Relaxed structures from a DFT study of MeSH adsorbed on TiN(111), with a full layer of O in the places of the next N

They can include metastable forms and reference structures, such as a clean host or a free molecule. Learned potentials proposed many of the starting structures, and made any amorphous part.

A slab (N36O24Ti48), relaxed in RPBE with the first 48 atoms held:
108
Lattice="10.4686 0 0 -5.2343 9.066 0 0 0 30.351" pbc="T T F"
O 1.745 0 5.059
O 6.979 0 5.059
O -0.872 1.512 5.059
O 4.361 1.512 5.059
O 1.745 3.022 5.059
O 6.979 3.022 5.059
O -0.872 4.533 5.059
O 4.361 4.533 5.059
O -3.489 6.044 5.059
O 1.745 6.044 5.059
O -0.872 7.555 5.059
O 4.361 7.555 5.059
Ti 3.489 0 6.02
Ti 8.724 0 6.02
Ti 0.872 1.512 6.02
Ti 6.107 1.512 6.02
Ti -1.745 3.022 6.02
Ti 3.489 3.022 6.02
Ti 0.872 4.533 6.02
Ti 6.107 4.533 6.02
Ti -1.745 6.044 6.02
Ti 3.489 6.044 6.02
Ti -4.361 7.555 6.02
Ti 0.872 7.555 6.02
N 0 0 7.254
N 5.234 0 7.254
N 2.617 1.512 7.254
N 7.852 1.512 7.254
N 0 3.022 7.254
N 5.234 3.022 7.254
N -2.617 4.533 7.254
N 2.617 4.533 7.254
N 0 6.044 7.254
N 5.234 6.044 7.254
N -2.617 7.555 7.254
N 2.617 7.555 7.254
Ti 1.745 0 8.487
Ti 6.979 0 8.487
Ti -0.872 1.512 8.487
Ti 4.361 1.512 8.487
Ti 1.745 3.022 8.487
Ti 6.979 3.022 8.487
Ti -0.872 4.533 8.487
Ti 4.361 4.533 8.487
Ti -3.489 6.044 8.487
Ti 1.745 6.044 8.487
Ti -0.872 7.555 8.487
Ti 4.361 7.555 8.487
N 3.49 0.002 9.723
N 8.725 0.002 9.723
N 0.873 1.512 9.719
N 6.107 1.512 9.719
N -1.744 3.024 9.723
N 3.49 3.024 9.723
N 0.873 4.534 9.723
N 6.107 4.534 9.723
N -1.744 6.045 9.719
N 3.49 6.045 9.719
N -4.361 7.557 9.723
N 0.873 7.557 9.723
Ti 0.004 0.007 10.947
Ti 5.238 0.007 10.948
Ti 2.612 1.513 10.946
Ti 7.847 1.513 10.946
Ti 0.004 3.019 10.946
Ti 5.238 3.02 10.946
Ti -2.613 4.54 10.947
Ti 2.621 4.54 10.947
Ti -0.005 6.047 10.946
Ti 5.23 6.046 10.946
Ti -2.613 7.552 10.946
Ti 2.622 7.552 10.945
N 1.745 0.006 12.197
N 6.98 0.005 12.197
N -0.868 1.514 12.197
N 4.366 1.514 12.197
N 1.745 3.023 12.198
N 6.979 3.023 12.198
N -0.872 4.538 12.197
N 4.362 4.538 12.197
N -3.485 6.047 12.197
N 1.749 6.047 12.197
N -0.872 7.556 12.198
N 4.362 7.556 12.198
Ti 3.499 0.015 13.442
Ti 8.733 0.015 13.443
Ti -1.737 3.038 13.442
Ti 3.498 3.037 13.443
Ti 0.881 4.548 13.442
Ti 6.116 4.548 13.442
Ti -4.354 7.571 13.441
Ti 0.88 7.571 13.442
Ti 0.881 1.527 13.483
Ti 6.116 1.527 13.482
Ti -1.735 6.06 13.483
Ti 3.499 6.06 13.483
O 0.003 0.006 14.397
O 5.238 0.006 14.397
O 2.615 1.513 14.398
O 7.849 1.512 14.398
O 0.003 3.02 14.398
O 5.237 3.02 14.398
O -2.614 4.539 14.398
O 2.62 4.539 14.397
O -0.002 6.045 14.398
O 5.231 6.045 14.398
O -2.615 7.554 14.398
O 2.619 7.554 14.398
